Relaxed surfaces of AlNi3 (Pm-3m)

Miller indices refer to the conventional cell with roughly a = 3.5 Å. A slab's termination, or an adsorbate's site, needn't be the most stable one. Unless it was free, the lattice is the bulk crystal's, which may come from another functional.

A (221) slab (9 Al and 27 Ni atoms, net moment 9.6 μB), relaxed in r2SCAN with the first 16 atoms held:
36
Lattice="4.9868 0 0 2.4934 7.4802 0 0 0 23.9709" pbc="T T F"
Al 2.493 5.818 9.928
Ni 4.987 5.818 9.928
Ni 1.247 3.74 10.516
Ni 3.74 3.74 10.516
Ni 2.493 1.662 11.104
Al 4.987 1.662 11.104
Ni 3.74 7.065 11.692
Ni 6.233 7.065 11.692
Ni 2.493 4.987 12.279
Al 4.987 4.987 12.279
Ni 1.247 2.909 12.867
Ni 3.74 2.909 12.867
Al 2.493 0.831 13.455
Ni 4.987 0.831 13.455
Ni 3.74 6.233 14.042
Ni 6.233 6.233 14.042
Ni 1.259 1.185 7.132
Ni 3.728 1.185 7.132
Al 4.987 6.592 7.541
Ni 2.493 6.649 7.622
Ni 3.744 4.595 8.2
Ni 6.23 4.595 8.2
Al 2.493 2.541 8.742
Ni 4.987 2.521 8.733
Ni 1.261 0.417 9.353
Ni 3.726 0.417 9.353
Al 2.493 4.134 14.595
Ni 4.987 4.145 14.6
Ni 1.238 2.043 15.252
Ni 3.748 2.043 15.252
Ni 4.987 7.461 15.776
Al 4.987 0.005 15.859
Ni 3.743 5.386 16.319
Ni 6.231 5.386 16.319
Ni 2.493 3.343 16.871
Al 4.987 3.345 16.902
